Relaxed point defects in AlSb (F-43m)

Each is one defect in a periodic cell, named by the atoms that it adds and removes. Nearby atoms may have rearranged, and its site needn't be the most stable one. Unless it was free, the lattice is the bulk crystal's, which may come from another functional.

One interstitial Sb atom (Al27Sb28, charge +3), relaxed in r2SCAN+rVV10:
55
Lattice="9.2376 0 -9.2376 0 9.2376 -9.2376 9.2376 9.2376 0" pbc="T T T"
Al 15.394 15.401 -18.465
Al 12.437 12.423 -18.274
Al 18.36 18.357 -18.329
Sb 10.758 10.758 -16.812
Sb 13.927 13.944 -16.801
Sb 16.861 16.874 -16.815
Al 9.284 6.175 -15.349
Al 15.404 12.288 -15.328
Al 9.186 12.355 -15.305
Al 12.272 15.407 -15.327
Sb 16.876 13.953 -13.866
Sb 13.936 16.876 -13.872
Sb 10.767 7.708 -13.786
Sb 7.704 10.765 -13.783
Sb 13.851 10.799 -13.796
Sb 10.788 13.845 -13.796
Al 18.357 12.427 -12.384
Al 12.426 18.36 -12.371
Al 6.157 6.168 -12.213
Al 9.251 9.251 -12.246
Al 12.306 12.309 -12.249
Sb 10.777 4.68 -10.718
Sb 7.712 7.708 -10.729
Sb 13.845 7.706 -10.713
Sb 4.686 10.767 -10.72
Sb 10.777 10.783 -10.717
Sb 16.871 10.771 -10.727
Sb 7.699 13.849 -10.71
Sb 13.849 13.851 -10.733
Sb 10.773 16.864 -10.728
Al 12.302 9.244 -9.195
Al 9.244 12.309 -9.191
Al 6.126 3.116 -9.146
Al 3.122 6.128 -9.141
Al 9.188 6.181 -9.129
Al 6.193 9.187 -9.127
Sb 13.844 10.767 -7.663
Sb 10.762 13.854 -7.653
Sb 7.682 4.619 -7.632
Sb 4.626 7.686 -7.628
Sb 10.787 7.705 -7.648
Sb 7.702 10.799 -7.641
Al 6.16 0.049 -6.109
Al 3.122 3.12 -6.147
Al 6.155 6.148 -6.104
Al 3.126 9.193 -6.069
Al 9.19 9.191 -6.129
Sb 4.624 4.62 -4.578
Sb 7.681 7.684 -4.576
Sb 10.787 10.774 -4.632
Al 6.185 3.121 -3.068
Al 9.188 6.121 -3.073
Al 3.127 6.18 -3.071
Al 6.126 9.192 -3.072
Sb 1.556 1.551 -1.484
